Relaxed structures from a DFT study of Pt on Si's site at the 90° Shockley partial in Si (Fd-3m)

They can include metastable forms and reference structures, such as a clean host or a free molecule. Learned potentials proposed many of the starting structures, and made any amorphous part.

The defect in the dipole's cell (PtSi575), relaxed in r2SCAN:
576
Lattice="18.8602 -18.9094 0.0129 21.0645 18.9094 -0.0214 0 0 15.3992" pbc="T T T"
Si 19.638 -16.148 0.033
Si 21.814 -15.317 0.045
Si 15.074 -12.997 0.03
Si 17.295 -12.2 0.04
Si 23.908 -12.148 0.021
Si 10.567 -9.865 0.034
Si 17.277 -9.834 0.047
Si 12.814 -9.057 0.027
Si 19.49 -9.014 0.033
Si 8.265 -5.882 0.015
Si 15.096 -5.91 0.022
Si 28.351 -5.929 0.012
Si 28.392 -3.584 0.022
Si 8.189 -3.508 0.002
Si 15.18 -3.538 0.006
Si 3.682 -2.756 0.025
Si 17.74 -0.392 -0.002
Si 1.082 0.398 0.038
Si 34.017 2.703 0.021
Si 7.334 2.795 0.004
Si 20.26 2.757 -0.003
Si 13.742 2.892 0.013
Si 29.334 3.434 0.047
Si 36.226 3.547 0.016
Si 15.952 3.603 0.001
Si 22.511 3.551 0
Si 29.363 5.831 0.026
Si 16.012 5.938 0.005
Si 22.617 5.908 0.001
Si 31.611 6.643 0.008
Si 18.223 6.71 -0.001
Si 24.863 6.681 0.007
Si 24.895 9.047 0.005
Si 18.244 9.056 0.002
Si 13.844 9.822 0.02
Si 20.454 9.848 -0.002
Si 27.131 9.83 0.02
Si 20.423 12.203 -0.003
Si 27.108 12.205 0.006
Si 16.021 12.936 -0.014
Si 22.633 12.994 -0.002
Si 22.538 15.353 -0.003
Si 18.105 16.131 -0.008
Si 21.711 -12.944 0.06
Si 3.347 -0.397 0.088
Si 7.629 0.431 0.074
Si 13.827 12.154 0.053
Si 30.604 -2.856 0.153
Si 13.35 0.609 0.26
Si 31.138 -0.613 0.659
Si 11.136 0.616 1.253
Si 33.339 -0.617 1.659
Si 11.727 -3.427 1.807
Si 10.575 2.867 1.758
Si 25.013 -12.953 1.927
Si 27.178 -9.817 1.903
Si 29.398 -9.097 1.922
Si 22.816 -9.001 1.921
Si 29.401 -6.777 1.927
Si 22.871 -6.655 1.905
Si 9.443 -6.636 1.935
Si 18.437 -5.858 1.902
Si 25.08 -5.888 1.906
Si 11.698 -5.827 1.875
Si 18.526 -3.504 1.915
Si 25.157 -3.537 1.916
Si 33.75 -2.905 1.926
Si 27.372 -2.776 1.949
Si 14.066 -2.706 1.907
Si 20.781 -2.726 1.912
Si 21.053 -0.38 1.899
Si 27.621 -0.42 1.879
Si 23.327 0.403 1.855
Si 37.709 0.399 1.92
Si 23.624 2.75 1.913
Si 4.067 2.767 1.944
Si 16.966 2.755 1.932
Si 32.732 3.382 1.936
Si 19.193 3.548 1.928
Si 25.918 3.496 1.913
Si 6.219 3.613 1.908
Si 12.71 3.728 1.919
Si 32.72 5.8 1.929
Si 19.295 5.903 1.925
Si 25.99 5.872 1.921
Si 12.73 6.035 1.927
Si 14.946 6.737 1.931
Si 21.52 6.699 1.926
Si 8.333 6.77 1.861
Si 28.271 9.03 1.942
Si 14.95 9.064 1.942
Si 21.555 9.058 1.926
Si 17.15 9.845 1.927
Si 23.781 9.846 1.928
Si 17.117 12.188 1.926
Si 23.758 12.211 1.926
Si 19.31 12.985 1.923
Si 25.982 13.009 1.93
Si 19.212 15.335 1.916
Si 21.397 16.141 1.92
Si 21.08 18.499 1.933
Si 16.322 -16.149 1.953
Si 18.524 -15.341 1.958
Si 18.416 -12.983 1.968
Si 13.898 -12.263 1.954
Si 20.595 -12.106 1.998
Si 13.937 -9.868 1.966
Si 20.591 -9.706 2.008
Si 16.214 -9.087 2.019
Si 9.436 -9.041 1.951
Si 16.21 -6.703 1.96
Si 31.594 -6.015 2.017
Si 4.836 -3.534 1.953
Si 7.06 -2.704 1.96
Si 14.532 -0.376 2.007
Si 4.475 0.418 2.007
Si 16.75 0.399 1.954
Si 30.385 2.648 2.032
Si 28.252 6.631 1.964
Si 31.576 -3.691 2.087
Si 6.79 -0.336 2.109
Si 29.816 0.341 2.322
Si 11.234 -0.342 3.462
Si 19.675 -6.647 3.728
Si 34.241 0.316 3.68
Si 9.463 3.684 3.694
Si 23.872 -9.84 3.844
Si 26.076 -9.065 3.833
Si 26.094 -6.737 3.839
Si 12.807 -6.637 3.829
Si 28.31 -6.039 3.848
Si 21.827 -5.802 3.819
Si 21.898 -3.472 3.831
Si 10.664 -2.65 3.754
Si 24.115 -2.713 3.837
Si 24.317 -0.371 3.816
Si 36.56 -0.425 3.786
Si 26.53 0.389 3.771
Si 33.965 2.674 3.835
Si 13.684 2.78 3.825
Si 20.274 2.752 3.849
Si 22.525 3.544 3.841
Si 36.184 3.488 3.848
Si 22.629 5.907 3.845
Si 9.442 6.009 3.762
Si 18.205 6.688 3.849
Si 24.876 6.685 3.844
Si 11.636 6.771 3.849
Si 18.235 9.038 3.848
Si 24.912 9.061 3.847
Si 20.414 12.193 3.849
Si 22.622 12.984 3.849
Si 22.521 15.34 3.844
Si 18.108 16.139 3.839
Si 19.642 -16.152 3.882
Si 21.823 -15.335 3.879
Si 15.016 -13.07 3.878
Si 21.715 -12.982 3.877
Si 17.231 -12.316 3.9
Si 23.909 -12.185 3.858
Si 10.553 -9.872 3.87
Si 12.785 -9.037 3.86
Pt 19.387 -8.96 3.871
Si 15.073 -5.881 3.864
Si 8.328 -5.803 3.868
Si 28.334 -3.732 3.857
Si 34.817 -3.616 3.88
Si 15.139 -3.501 3.867
Si 8.314 -3.387 3.857
Si 3.657 -2.767 3.869
Si 17.431 -2.745 3.854
Si 3.334 -0.406 3.877
Si 17.729 -0.393 3.916
Si 1.101 0.4 3.853
Si 13.432 0.422 3.898
Si 19.999 0.401 3.863
Si 26.994 2.712 3.875
Si 7.289 2.896 3.859
Si 15.9 3.552 3.852
Si 29.358 5.824 3.92
Si 15.99 5.904 3.855
Si 31.609 6.633 3.863
Si 11.631 9.091 3.855
Si 13.851 9.813 3.874
Si 20.444 9.838 3.851
Si 27.153 9.86 3.859
Si 13.84 12.135 3.906
Si 27.151 12.253 3.85
Si 16.019 12.951 3.861
Si 17.295 -9.999 3.98
Si 30.469 -2.873 4.023
Si 29.328 3.427 3.981
Si 7.7 0.605 4.125
Si 29.91 -0.623 4.528
Si 9.905 0.607 5.123
Si 27.696 -0.614 5.518
Si 10.441 2.852 5.626
Si 20.458 -9.899 5.73
Si 22.69 -9.058 5.719
Si 18.477 -5.975 5.705
Si 18.556 -3.586 5.741
Si 11.717 -3.437 5.739
Si 33.41 -0.442 5.719
Si 37.69 0.377 5.711
Si 8.346 6.75 5.711
Si 21.1 18.503 5.75
Si 16.285 -16.178 5.799
Si 18.496 -15.393 5.814
Si 18.389 -13.047 5.821
Si 25.01 -12.94 5.793
Si 13.925 -12.225 5.802
Si 20.588 -12.238 5.81
Si 13.895 -9.85 5.792
Si 27.182 -9.826 5.751
Si 16.132 -9.086 5.813
Si 29.39 -9.066 5.789
Si 9.434 -9.048 5.797
Si 16.214 -6.717 5.758
Si 22.803 -6.709 5.753
Si 29.396 -6.745 5.796
Si 9.441 -6.647 5.79
Si 31.601 -6.006 5.84
Si 25.02 -5.945 5.762
Si 11.691 -5.836 5.765
Si 4.821 -3.552 5.784
Si 25.09 -3.606 5.767
Si 27.3 -2.898 5.763
Si 33.704 -2.803 5.786
Si 7.03 -2.708 5.774
Si 14.027 -2.702 5.814
Si 20.793 -2.746 5.763
Si 21.067 -0.396 5.782
Si 4.315 0.409 5.828
Si 16.592 0.405 5.838
Si 23.307 0.409 5.766
Si 16.954 2.749 5.779
Si 4.072 2.775 5.79
Si 23.601 2.758 5.777
Si 19.189 3.541 5.771
Si 25.876 3.53 5.78
Si 32.851 3.496 5.794
Si 6.228 3.634 5.802
Si 12.655 3.582 5.751
Si 12.698 5.927 5.759
Si 19.294 5.899 5.773
Si 25.973 5.896 5.781
Si 32.772 5.87 5.788
Si 14.911 6.693 5.78
Si 21.522 6.689 5.772
Si 28.229 6.665 5.814
Si 14.933 9.033 5.796
Si 21.555 9.049 5.773
Si 28.261 9.051 5.792
Si 17.141 9.814 5.774
Si 23.782 9.834 5.774
Si 17.121 12.155 5.771
Si 23.753 12.199 5.771
Si 19.306 12.984 5.772
Si 25.975 12.993 5.774
Si 19.216 15.341 5.768
Si 21.404 16.141 5.771
Si 31.579 -3.684 5.896
Si 6.525 -0.373 5.886
Si 14.269 -0.339 5.943
Si 30.629 2.673 5.894
Si 31.227 0.365 6.178
Si 9.813 -0.374 7.309
Si 26.779 0.332 7.534
Si 10.414 -2.682 7.596
Si 24.456 -0.408 7.632
Si 34.514 0.363 7.605
Si 9.459 3.676 7.586
Si 9.433 5.999 7.638
Si 19.636 -16.168 7.736
Si 21.821 -15.358 7.731
Si 15.06 -13.01 7.732
Si 21.726 -13.002 7.732
Si 17.281 -12.221 7.74
Si 23.902 -12.154 7.703
Si 10.543 -9.868 7.729
Si 17.24 -9.855 7.746
Si 23.839 -9.812 7.664
Si 12.777 -9.059 7.716
Si 19.459 -9.068 7.706
Si 26.065 -9.037 7.66
Si 12.83 -6.674 7.673
Si 19.524 -6.707 7.68
Si 26.121 -6.698 7.686
Si 8.265 -5.883 7.713
Si 15.096 -5.915 7.687
Si 21.747 -5.903 7.688
Si 28.336 -5.934 7.714
Si 28.385 -3.588 7.725
Si 34.808 -3.64 7.686
Si 8.189 -3.51 7.701
Si 15.182 -3.546 7.693
Si 21.856 -3.542 7.694
Si 3.683 -2.759 7.725
Si 17.46 -2.782 7.674
Si 24.09 -2.751 7.69
Si 17.748 -0.422 7.694
Si 36.722 -0.421 7.671
Si 1.081 0.384 7.74
Si 19.98 0.401 7.685
Si 27.024 2.693 7.666
Si 34.009 2.696 7.722
Si 7.333 2.793 7.702
Si 20.26 2.751 7.7
Si 13.742 2.891 7.713
Si 29.33 3.43 7.75
Si 22.51 3.547 7.702
Si 36.218 3.535 7.717
Si 15.951 3.604 7.701
Si 29.358 5.828 7.728
Si 16.012 5.939 7.705
Si 22.617 5.905 7.702
Si 31.603 6.639 7.71
Si 11.639 6.738 7.679
Si 18.223 6.71 7.699
Si 24.862 6.68 7.708
Si 24.895 9.047 7.705
Si 11.635 9.06 7.684
Si 18.247 9.056 7.702
Si 13.843 9.822 7.72
Si 20.456 9.848 7.698
Si 27.131 9.829 7.719
Si 20.424 12.203 7.697
Si 27.108 12.205 7.705
Si 16.02 12.935 7.687
Si 22.633 12.993 7.698
Si 22.539 15.352 7.697
Si 18.104 16.126 7.693
Si 3.349 -0.401 7.788
Si 7.628 0.43 7.773
Si 13.825 12.154 7.753
Si 30.598 -2.859 7.855
Si 13.349 0.608 7.959
Si 31.135 -0.615 8.362
Si 11.134 0.615 8.953
Si 33.338 -0.612 9.365
Si 11.728 -3.428 9.503
Si 10.573 2.867 9.458
Si 25.009 -12.951 9.617
Si 13.886 -9.869 9.648
Si 20.589 -9.849 9.635
Si 27.159 -9.817 9.586
Si 29.385 -9.097 9.613
Si 22.791 -9.039 9.617
Si 29.398 -6.778 9.624
Si 16.173 -6.694 9.639
Si 22.832 -6.689 9.614
Si 9.444 -6.637 9.633
Si 18.419 -5.916 9.61
Si 25.048 -5.908 9.613
Si 11.699 -5.827 9.568
Si 25.142 -3.556 9.618
Si 18.524 -3.55 9.623
Si 33.749 -2.902 9.629
Si 20.773 -2.75 9.615
Si 14.068 -2.711 9.599
Si 21.049 -0.398 9.603
Si 27.613 -0.428 9.58
Si 16.752 0.391 9.644
Si 23.321 0.392 9.556
Si 37.708 0.396 9.621
Si 16.968 2.749 9.625
Si 23.621 2.742 9.614
Si 4.071 2.759 9.646
Si 32.729 3.381 9.638
Si 19.192 3.547 9.626
Si 25.914 3.491 9.614
Si 6.218 3.614 9.604
Si 12.708 3.727 9.618
Si 32.716 5.796 9.631
Si 19.295 5.902 9.625
Si 25.987 5.868 9.622
Si 12.728 6.035 9.627
Si 14.944 6.737 9.629
Si 21.52 6.699 9.626
Si 8.329 6.77 9.556
Si 28.267 9.029 9.645
Si 14.949 9.064 9.64
Si 21.556 9.059 9.627
Si 17.15 9.845 9.626
Si 23.783 9.847 9.629
Si 17.118 12.187 9.625
Si 23.759 12.211 9.627
Si 19.31 12.984 9.623
Si 25.984 13.009 9.631
Si 19.212 15.334 9.618
Si 21.398 16.138 9.621
Si 21.08 18.495 9.636
Si 16.32 -16.154 9.653
Si 18.521 -15.354 9.659
Si 18.416 -12.998 9.66
Si 13.891 -12.262 9.654
Si 20.621 -12.203 9.653
Si 16.124 -9.07 9.668
Si 9.43 -9.041 9.655
Si 31.592 -6.016 9.716
Si 4.837 -3.533 9.655
Si 27.359 -2.786 9.651
Si 7.062 -2.705 9.66
Si 14.533 -0.38 9.702
Si 4.478 0.413 9.709
Si 30.382 2.644 9.734
Si 28.249 6.629 9.666
Si 31.576 -3.692 9.787
Si 6.792 -0.338 9.81
Si 29.809 0.337 10.022
Si 11.234 -0.343 11.161
Si 34.252 0.332 11.38
Si 9.461 3.686 11.393
Si 23.881 -9.846 11.541
Si 26.081 -9.066 11.529
Si 19.525 -6.698 11.535
Si 26.094 -6.739 11.537
Si 12.799 -6.634 11.529
Si 28.309 -6.04 11.545
Si 21.748 -5.9 11.539
Si 21.852 -3.544 11.538
Si 24.079 -2.755 11.538
Si 10.667 -2.652 11.453
Si 17.426 -2.742 11.548
Si 24.297 -0.401 11.516
Si 36.565 -0.421 11.49
Si 26.515 0.371 11.471
Si 33.984 2.699 11.535
Si 13.684 2.778 11.523
Si 20.272 2.752 11.547
Si 22.524 3.544 11.539
Si 36.208 3.527 11.547
Si 15.9 3.551 11.546
Si 22.628 5.907 11.545
Si 9.438 6.011 11.461
Si 18.205 6.688 11.547
Si 24.875 6.685 11.544
Si 11.633 6.771 11.547
Si 18.235 9.038 11.547
Si 11.626 9.091 11.546
Si 24.913 9.061 11.549
Si 20.415 12.193 11.549
Si 22.623 12.985 11.549
Si 22.522 15.341 11.546
Si 18.109 16.142 11.541
Si 19.644 -16.149 11.583
Si 21.827 -15.339 11.583
Si 15.062 -13.016 11.573
Si 21.726 -12.988 11.582
Si 17.285 -12.218 11.581
Si 23.917 -12.189 11.558
Si 10.549 -9.872 11.575
Si 17.261 -9.853 11.584
Si 19.481 -9.057 11.565
Si 12.778 -9.034 11.565
Si 15.062 -5.874 11.564
Si 8.331 -5.803 11.569
Si 28.333 -3.732 11.556
Si 34.818 -3.615 11.579
Si 15.134 -3.497 11.565
Si 8.316 -3.387 11.558
Si 3.657 -2.764 11.571
Si 3.336 -0.402 11.581
Si 17.726 -0.392 11.609
Si 1.102 0.402 11.554
Si 13.433 0.418 11.596
Si 19.997 0.4 11.56
Si 26.985 2.699 11.575
Si 7.286 2.899 11.558
Si 29.355 5.82 11.621
Si 15.989 5.903 11.551
Si 31.607 6.632 11.564
Si 13.847 9.813 11.57
Si 20.444 9.838 11.551
Si 27.154 9.861 11.562
Si 13.842 12.135 11.604
Si 27.153 12.253 11.551
Si 16.02 12.952 11.559
Si 30.467 -2.872 11.721
Si 29.323 3.421 11.682
Si 7.7 0.608 11.825
Si 29.911 -0.62 12.228
Si 9.905 0.608 12.822
Si 27.697 -0.612 13.217
Si 10.441 2.853 13.325
Si 27.189 -9.825 13.45
Si 11.717 -3.437 13.441
Si 33.416 -0.433 13.416
Si 37.696 0.393 13.41
Si 12.655 3.581 13.45
Si 8.346 6.752 13.414
Si 16.299 -16.157 13.497
Si 18.506 -15.357 13.506
Si 18.409 -12.997 13.511
Si 25.009 -12.937 13.501
Si 13.942 -12.209 13.499
Si 20.614 -12.196 13.511
Si 13.923 -9.832 13.488
Si 20.589 -9.841 13.501
Si 29.396 -9.066 13.486
Si 9.441 -9.048 13.504
Si 16.159 -9.049 13.511
Si 22.794 -9.049 13.469
Si 16.19 -6.682 13.481
Si 22.823 -6.703 13.464
Si 29.402 -6.744 13.491
Si 9.444 -6.646 13.493
Si 31.606 -6.004 13.537
Si 18.43 -5.893 13.455
Si 25.034 -5.937 13.462
Si 11.694 -5.836 13.471
Si 4.822 -3.551 13.485
Si 25.094 -3.602 13.467
Si 18.537 -3.536 13.462
Si 27.304 -2.895 13.461
Si 33.707 -2.796 13.483
Si 7.03 -2.704 13.474
Si 14.026 -2.703 13.518
Si 20.787 -2.741 13.463
Si 21.068 -0.393 13.479
Si 4.314 0.42 13.533
Si 16.589 0.413 13.531
Si 23.307 0.41 13.463
Si 4.068 2.79 13.503
Si 16.953 2.754 13.474
Si 23.601 2.759 13.475
Si 19.188 3.544 13.468
Si 25.875 3.531 13.478
Si 32.858 3.505 13.492
Si 6.228 3.637 13.505
Si 12.697 5.927 13.457
Si 19.293 5.901 13.471
Si 25.973 5.896 13.48
Si 32.785 5.879 13.484
Si 14.911 6.691 13.478
Si 21.522 6.691 13.47
Si 28.229 6.666 13.514
Si 14.93 9.031 13.492
Si 21.555 9.05 13.472
Si 28.266 9.051 13.496
Si 17.139 9.813 13.472
Si 23.781 9.835 13.474
Si 17.121 12.154 13.47
Si 23.754 12.199 13.471
Si 19.306 12.985 13.471
Si 25.976 12.994 13.474
Si 19.216 15.342 13.468
Si 21.404 16.145 13.472
Si 21.102 18.509 13.451
Si 31.582 -3.681 13.592
Si 6.523 -0.368 13.587
Si 14.269 -0.339 13.643
Si 30.635 2.678 13.591
Si 31.231 0.369 13.875
Si 9.813 -0.373 15.008
Si 26.783 0.337 15.233
Si 10.413 -2.681 15.297
Si 24.46 -0.4 15.33
Si 34.518 0.369 15.305
Si 9.46 3.677 15.286
Si 9.434 6 15.34
Si 23.899 -9.807 15.395
Si 26.108 -9.03 15.377
Si 12.833 -6.671 15.385
Si 19.529 -6.659 15.383
Si 26.142 -6.691 15.382
Si 21.761 -5.881 15.388
Si 34.81 -3.639 15.382
Si 21.862 -3.524 15.392
Si 17.444 -2.737 15.381
Si 24.098 -2.741 15.389
Si 36.726 -0.414 15.368
Si 19.98 0.41 15.381
Si 27.027 2.698 15.364
Si 11.64 6.738 15.378
Si 11.637 9.061 15.385
